Relaxed surfaces of TiAl3 (Pm-3m)

Miller indices refer to the conventional cell with roughly a = 3.9 Å. A slab's termination, or an adsorbate's site, needn't be the most stable one. Unless it was free, the lattice is the bulk crystal's, which may come from another functional.

A (111) slab (21 Al and 7 Ti atoms), relaxed in PBEsol:
28
Lattice="5.5842 0 0 2.7921 4.836 0 0 0 28.3783" pbc="T T F"
Al 4.195 2.422 7.16
Al 6.973 2.422 7.16
Al 5.584 4.828 7.16
Ti 0 0 7.497
Al 1.413 0.816 9.586
Al 4.171 0.816 9.586
Al 2.792 3.204 9.586
Ti 5.584 3.224 9.69
Ti 2.792 1.612 11.897
Al 5.584 1.616 11.906
Al 4.191 4.028 11.906
Al 6.977 4.028 11.906
Ti 0 0 14.189
Al 2.792 0 14.189
Al 1.396 2.418 14.189
Al 4.188 2.418 14.189
Al 1.399 0.808 16.473
Al 4.185 0.808 16.473
Al 2.792 3.22 16.473
Ti 5.584 3.224 16.481
Ti 2.792 1.612 18.688
Al 5.584 1.632 18.792
Al 4.205 4.02 18.792
Al 6.963 4.02 18.792
Ti 0 0 20.881
Al 2.792 0.008 21.219
Al 1.403 2.414 21.219
Al 4.181 2.414 21.219

A (221) slab (48 Al and 16 Ti atoms), relaxed in PBEsol:
64
Lattice="5.5842 0 0 0 16.7525 0 0 0 25.2296" pbc="T T F"
Al 1.404 1.311 7.389
Al 4.181 1.311 7.389
Al 2.792 7.361 7.869
Al 0 15.763 7.87
Ti 0 7.321 8.137
Ti 2.792 15.821 8.234
Al 1.406 5.057 8.494
Al 4.178 5.057 8.494
Al 1.386 13.473 8.514
Al 4.198 13.473 8.514
Al 2.792 11.187 9.12
Al 0 2.795 9.187
Ti 2.792 2.785 9.408
Ti 0 11.269 9.45
Al 1.405 8.88 9.804
Al 4.179 8.88 9.804
Al 1.366 0.464 10.02
Al 4.218 0.464 10.02
Al 0 6.481 10.614
Ti 2.792 6.524 10.656
Al 2.792 14.866 10.68
Ti 0 14.912 10.753
Al 1.394 4.18 11.257
Al 4.19 4.18 11.257
Al 1.411 12.58 11.285
Al 4.173 12.58 11.285
Al 0 10.238 11.912
Ti 2.792 10.234 11.926
Ti 0 1.87 11.998
Al 2.792 1.865 11.992
Al 1.393 7.916 12.545
Al 4.191 7.916 12.545
Al 1.393 16.282 12.685
Al 4.191 16.282 12.685
Ti 0 5.576 13.231
Al 2.792 5.581 13.238
Al 0 13.961 13.318
Ti 2.792 13.964 13.303
Al 1.411 11.618 13.945
Al 4.173 11.618 13.945
Al 1.394 3.266 13.972
Al 4.19 3.266 13.972
Ti 0 9.286 14.476
Al 2.792 9.332 14.55
Ti 2.792 0.922 14.573
Al 0 0.964 14.615
Al 1.366 6.982 15.21
Al 4.218 6.982 15.21
Al 1.405 15.318 15.426
Al 4.179 15.318 15.426
Ti 2.792 4.66 15.822
Ti 0 12.929 15.78
Al 0 4.651 16.043
Al 2.792 13.011 16.11
Al 1.406 2.389 16.736
Al 4.178 2.389 16.736
Al 1.386 10.725 16.716
Al 4.198 10.725 16.716
Ti 2.792 8.377 16.996
Ti 0 0.125 17.092
Al 2.792 0.084 17.36
Al 0 8.435 17.36
Al 1.404 6.135 17.84
Al 4.181 6.135 17.84
